Relaxed structures: Cs2K2CdP2

Films of Cs2K2CdP2 with (11-20) faces were cut to different thicknesses. Each has the bulk's composition, and bare surfaces. Indices refer to the conventional cell of the ordered crystal (R-3m). The in-plane lattice was held at the bulk's, and all atoms relaxed.

The (11-20) surface of Cs2K2CdP2 (R-3m), 5.8 Å film, relaxed in HSE06:
14
Lattice="10.3391 -0.0017 0 -3.3213 9.5935 0 0 0 15.8777" pbc="T T F"
Cs 3.035 2.9 6.218
Cs 3.983 6.692 6.218
K 7.918 1.599 6.366
K -0.901 7.993 6.366
P 6.324 4.235 7.18
Cd -1.661 4.797 7.214
P 0.693 5.357 7.18
Cd 0 0 8.663
P 2.354 0.56 8.697
P 4.664 9.032 8.697
K 0.76 3.196 9.512
K 6.258 6.396 9.512
Cs 5.643 1.896 9.66
Cs 1.374 7.696 9.66

The (11-20) surface of Cs2K2CdP2 (R-3m), 5.8 Å film, relaxed in PBEsol:
14
Lattice="10.157 0 0 -3.2613 9.4202 0 0 0 15.8777" pbc="T T F"
Cs 3.008 2.843 6.247
Cs 3.887 6.577 6.247
K 7.811 1.595 6.353
K -0.915 7.825 6.353
P 6.186 4.175 7.199
P 0.71 5.245 7.199
Cd -1.631 4.71 7.28
Cd 0 0 8.597
P 2.34 0.535 8.678
P 4.555 8.885 8.678
K 0.715 3.115 9.524
K 6.18 6.305 9.524
Cs 5.518 1.867 9.63
Cs 1.378 7.554 9.63

The (11-20) surface of Cs2K2CdP2 (R-3m), 5.8 Å film, relaxed in r2SCAN:
14
Lattice="10.335 0.0157 0 -3.3039 9.5433 0 0 0 15.8777" pbc="T T F"
Cs 3.075 2.88 6.226
Cs 3.956 6.679 6.226
K 8.003 1.641 6.356
K -0.972 7.917 6.356
P 6.333 4.25 7.175
Cd -1.652 4.772 7.249
P 0.698 5.309 7.175
Cd 0 0 8.629
P 2.35 0.537 8.703
P 4.681 9.022 8.703
K 0.68 3.146 9.522
K 6.351 6.413 9.522
Cs 5.608 1.907 9.652
Cs 1.423 7.652 9.652

The (11-20) surface of Cs2K2CdP2 (R-3m), 8.6 Å film, relaxed in HSE06:
21
Lattice="10.3391 -0.0017 0 -3.3213 9.5935 0 0 0 18.7555" pbc="T T F"
Cs 2.95 2.881 6.129
Cs 4.068 6.711 6.129
Cd -1.661 4.797 6.398
P 6.358 4.091 6.586
P 0.66 5.5 6.586
K 8.085 1.412 6.761
K -1.067 8.18 6.761
Cd 0 0 9.378
P 2.293 0.699 9.378
Cs 5.467 2.091 9.378
K 0.441 3.722 9.378
K 6.576 5.87 9.378
Cs 1.551 7.5 9.378
P 4.724 8.893 9.378
K 8.085 1.412 11.994
K -1.067 8.18 11.994
P 6.358 4.091 12.169
P 0.66 5.5 12.169
Cd -1.661 4.797 12.358
Cs 2.95 2.881 12.626
Cs 4.068 6.711 12.626

The (11-20) surface of Cs2K2CdP2 (R-3m), 8.6 Å film, relaxed in PBEsol:
21
Lattice="10.157 0 0 -3.2613 9.4202 0 0 0 18.7555" pbc="T T F"
Cs 2.927 2.819 6.23
Cs 3.968 6.601 6.23
Cd -1.631 4.71 6.476
P 6.225 4.002 6.629
P 0.67 5.418 6.629
K 7.991 1.377 6.769
K -1.095 8.043 6.769
Cd 0 0 9.378
P 2.273 0.71 9.378
Cs 5.411 2.022 9.378
K 0.412 3.649 9.378
K 6.483 5.771 9.378
Cs 1.485 7.398 9.378
P 4.622 8.711 9.378
K 7.991 1.377 11.986
K -1.095 8.043 11.986
P 6.225 4.002 12.126
P 0.67 5.418 12.126
Cd -1.631 4.71 12.279
Cs 2.927 2.819 12.526
Cs 3.968 6.601 12.526

The (11-20) surface of Cs2K2CdP2 (R-3m), 8.6 Å film, relaxed in r2SCAN:
21
Lattice="10.335 0.0157 0 -3.3039 9.5433 0 0 0 18.7555" pbc="T T F"
Cs 2.988 2.856 6.162
Cs 4.043 6.703 6.162
Cd -1.652 4.772 6.44
P 6.37 4.08 6.595
P 0.661 5.479 6.595
K 8.164 1.431 6.762
K -1.133 8.128 6.762
Cd 0 0 9.378
P 2.282 0.714 9.378
Cs 5.495 2.059 9.378
K 0.422 3.699 9.378
K 6.609 5.86 9.378
Cs 1.536 7.5 9.378
P 4.749 8.844 9.378
K 8.164 1.431 11.993
K -1.133 8.128 11.993
P 6.37 4.08 12.16
P 0.661 5.479 12.16
Cd -1.652 4.772 12.315
Cs 2.988 2.856 12.593
Cs 4.043 6.703 12.593

The (11-20) surface of Cs2K2CdP2 (R-3m), 11.5 Å film, relaxed in HSE06:
28
Lattice="10.3391 -0.0017 0 -3.3213 9.5935 0 0 0 21.6332" pbc="T T F"
Cs 2.946 2.904 6.222
Cs 4.072 6.688 6.222
K 8.06 1.386 6.563
Cd -1.661 4.797 6.559
K -1.043 8.206 6.563
P 6.372 4.07 6.733
P 0.646 5.522 6.733
Cd 0 0 9.122
P 2.283 0.75 9.129
P 4.735 8.842 9.129
Cs 5.658 1.999 9.461
K 0.387 3.697 9.451
K 6.631 5.895 9.451
Cs 1.36 7.593 9.461
K 8.292 1.098 12.183
Cs 3.02 2.796 12.172
Cs 3.997 6.796 12.172
K -1.274 8.494 12.183
P 6.396 4.045 12.504
Cd -1.661 4.797 12.511
P 0.622 5.547 12.504
P 2.306 0.725 14.9
P 4.711 8.867 14.9
Cd 0 0 15.075
K 0.618 3.409 15.07
K 6.4 6.183 15.07
Cs 5.733 1.891 15.412
Cs 1.285 7.701 15.412

The (11-20) surface of Cs2K2CdP2 (R-3m), 11.5 Å film, relaxed in PBEsol:
28
Lattice="10.157 0 0 -3.2613 9.4202 0 0 0 21.6332" pbc="T T F"
Cs 2.919 2.846 6.311
Cs 3.976 6.574 6.311
K 7.957 1.362 6.613
K -1.061 8.058 6.613
Cd -1.631 4.71 6.656
P 6.235 3.992 6.799
P 0.661 5.428 6.799
Cd 0 0 9.147
P 2.266 0.747 9.16
P 4.63 8.673 9.16
Cs 5.556 1.955 9.493
K 0.352 3.622 9.485
K 6.543 5.798 9.485
Cs 1.34 7.465 9.493
K 8.174 1.088 12.149
Cs 2.97 2.755 12.14
Cs 3.925 6.665 12.14
K -1.278 8.332 12.149
P 6.261 3.963 12.474
Cd -1.631 4.71 12.487
P 0.635 5.457 12.474
P 2.291 0.718 14.834
P 4.604 8.702 14.834
Cd 0 0 14.977
K 0.569 3.348 15.021
K 6.326 6.072 15.021
Cs 5.607 1.864 15.322
Cs 1.289 7.556 15.322

The (11-20) surface of Cs2K2CdP2 (R-3m), 11.5 Å film, relaxed in r2SCAN:
28
Lattice="10.335 0.0157 0 -3.3039 9.5433 0 0 0 21.6332" pbc="T T F"
Cs 2.983 2.882 6.232
Cs 4.048 6.677 6.232
K 8.145 1.414 6.585
Cd -1.652 4.772 6.607
K -1.114 8.145 6.585
P 6.381 4.068 6.748
P 0.65 5.491 6.748
Cd 0 0 9.142
P 2.274 0.754 9.141
P 4.758 8.805 9.141
Cs 5.654 1.987 9.47
K 0.362 3.669 9.469
K 6.669 5.89 9.469
Cs 1.377 7.572 9.47
K 8.321 1.118 12.164
Cs 3.029 2.8 12.163
Cs 4.002 6.759 12.163
K -1.29 8.441 12.164
P 6.41 4.033 12.492
Cd -1.652 4.772 12.491
P 0.622 5.526 12.492
P 2.302 0.719 14.886
P 4.729 8.84 14.886
Cd 0 0 15.026
K 0.538 3.373 15.048
K 6.494 6.186 15.048
Cs 5.7 1.905 15.401
Cs 1.331 7.654 15.401

The (11-20) surface of Cs2K2CdP2 (R-3m), 14.4 Å film, relaxed in HSE06:
35
Lattice="10.3391 -0.0017 0 -3.3213 9.5935 0 0 0 24.5109" pbc="T T F"
Cs 2.961 2.894 6.163
Cs 4.057 6.698 6.163
Cd -1.661 4.797 6.418
K 8.087 1.381 6.612
P 6.372 4.06 6.609
P 0.646 5.532 6.609
K -1.069 8.21 6.612
Cd 0 0 9.221
P 2.279 0.752 9.215
P 4.739 8.84 9.215
K 0.397 3.718 9.331
K 6.621 5.874 9.331
Cs 5.619 2.012 9.4
Cs 1.399 7.579 9.4
K 8.269 1.109 12.255
Cs 2.896 2.794 12.255
P 6.4 4.032 12.255
Cd -1.661 4.797 12.255
P 0.618 5.559 12.255
Cs 4.121 6.798 12.255
K -1.251 8.483 12.255
Cs 5.619 2.012 15.111
Cs 1.399 7.579 15.111
K 0.397 3.718 15.18
K 6.621 5.874 15.18
Cd 0 0 15.29
P 2.279 0.752 15.296
P 4.739 8.84 15.296
K 8.087 1.381 17.899
P 6.372 4.06 17.902
P 0.646 5.532 17.902
K -1.069 8.21 17.899
Cd -1.661 4.797 18.093
Cs 2.961 2.894 18.348
Cs 4.057 6.698 18.348

The (11-20) surface of Cs2K2CdP2 (R-3m), 14.4 Å film, relaxed in PBEsol:
35
Lattice="10.157 0 0 -3.2613 9.4202 0 0 0 24.5109" pbc="T T F"
Cs 2.931 2.834 6.291
Cs 3.964 6.587 6.291
Cd -1.631 4.71 6.545
K 7.982 1.356 6.68
P 6.235 3.982 6.703
P 0.66 5.438 6.703
K -1.086 8.065 6.68
Cd 0 0 9.267
P 2.262 0.75 9.268
P 4.634 8.67 9.268
Cs 5.527 1.964 9.45
K 0.365 3.637 9.392
K 6.531 5.783 9.392
Cs 1.368 7.456 9.45
K 8.163 1.092 12.255
Cs 2.879 2.745 12.255
P 6.265 3.951 12.255
Cd -1.631 4.71 12.255
P 0.631 5.469 12.255
Cs 4.017 6.675 12.255
K -1.267 8.328 12.255
Cs 5.527 1.964 15.061
K 0.365 3.637 15.119
K 6.531 5.783 15.119
Cs 1.368 7.456 15.061
Cd 0 0 15.244
P 2.262 0.75 15.243
P 4.634 8.67 15.243
K 7.982 1.356 17.83
P 6.235 3.982 17.808
P 0.66 5.438 17.808
K -1.086 8.065 17.83
Cd -1.631 4.71 17.966
Cs 2.931 2.834 18.22
Cs 3.964 6.587 18.22

The (11-20) surface of Cs2K2CdP2 (R-3m), 14.4 Å film, relaxed in r2SCAN:
35
Lattice="10.335 0.0157 0 -3.3039 9.5433 0 0 0 24.5109" pbc="T T F"
Cs 2.993 2.87 6.189
Cs 4.038 6.689 6.189
Cd -1.652 4.772 6.472
K 8.166 1.407 6.637
P 6.381 4.058 6.632
P 0.65 5.501 6.632
K -1.135 8.152 6.637
Cd 0 0 9.243
P 2.27 0.756 9.231
P 4.761 8.803 9.231
Cs 5.619 1.998 9.406
K 0.367 3.686 9.358
K 6.664 5.873 9.358
Cs 1.412 7.561 9.406
K 8.315 1.125 12.255
Cs 2.929 2.79 12.255
P 6.413 4.021 12.255
Cd -1.652 4.772 12.255
P 0.618 5.538 12.255
Cs 4.102 6.769 12.255
K -1.284 8.434 12.255
Cs 5.619 1.998 15.105
Cs 1.412 7.561 15.105
K 0.367 3.686 15.153
K 6.664 5.873 15.153
Cd 0 0 15.268
P 2.27 0.756 15.28
P 4.761 8.803 15.28
K 8.166 1.407 17.874
P 6.381 4.058 17.879
P 0.65 5.501 17.879
K -1.135 8.152 17.874
Cd -1.652 4.772 18.039
Cs 2.993 2.87 18.322
Cs 4.038 6.689 18.322
